Computed properties of RaBiO2I (Cmcm)

The starting structure is a guess, made by putting other elements into another crystal's structure, with its cell estimated from like compounds, by learned potentials and a fit to DFT's volumes.

Method
We optimised the atoms and lattice with plane-wave PBEsol in our DFT code, keeping the symmetry. We then ran the hybrid HSE06 (VASP) on the result. For comparison we relaxed it with the machine-learned potential PET-MAD-S 1.6 and r2SCAN (our DFT code).

Computing times, on virtual CPUs of a shared AMD EPYC server
Method | k-points | One run
PBEsol (our DFT code) | 5×5×4 | 59 s on 1 CPU
r2SCAN (our DFT code) | 5×5×4 | 49 s on 1 CPU
HISS (our DFT code) | 3×3×3 | 56 s on 2 CPUs
HSE06 (VASP) | 3×3×3 | not given
PET-MAD-S 1.6 | n/a | under 1 s on 1 CPU
One run is the wall time to compute the 10-atom cell from scratch, at fixed geometry with those k-points, plus any analysis of its bands, orbitals and charges, which differs between methods.

Spin-orbit coupling is left out of the properties listed below, though the crystal holds Bi, I and Ra. The formation energy's elemental references include the I2 molecule.

Properties
Property | PBEsol | HSE06 | PET-MAD-S 1.6 | r2SCAN
Band gap (eV) | 2.82 | 3.91 | n/a | 3.32
Formation energy (eV/atom) | −1.877 | n/a | n/a | −2.007
Volume per atom (Å³) | 25.86 | n/a | 27.28 | 27.03
Bulk modulus (GPa) | 35 | n/a | 34 | 35
Harmonic-mean electron mass (m_e) | 0.516 | n/a | n/a | 0.606
Harmonic-mean hole mass (m_e) | 2.92 | n/a | n/a | 2.84

In PBEsol the gap is indirect; the valence edge is mainly O p. HLE16 in the program VASP disagrees on the harmonic-mean hole mass, giving 4.09 m_e.

Stability
At 0 K, PBEsol finds no imaginary vibration at the zone centre.

Structure
data_RaBiO2I
_symmetry_space_group_name_H-M 'Cmcm'
_symmetry_Int_Tables_number 63
_cell_length_a 6.153
_cell_length_b 14.309
_cell_length_c 5.874
_cell_angle_alpha 90
_cell_angle_beta 90
_cell_angle_gamma 90
loop_
_atom_site_label
_atom_site_fract_x
_atom_site_fract_y
_atom_site_fract_z
O1 0.2791 0 0
I1 0 0.2499 0.25
Bi1 0 0.5674 0.25
Ra1 0 0.105 0.75

Ra has 4 I at 3.60 to 3.71 and 4 O at 2.71 Å; Bi has 4 O at 2.22 Å.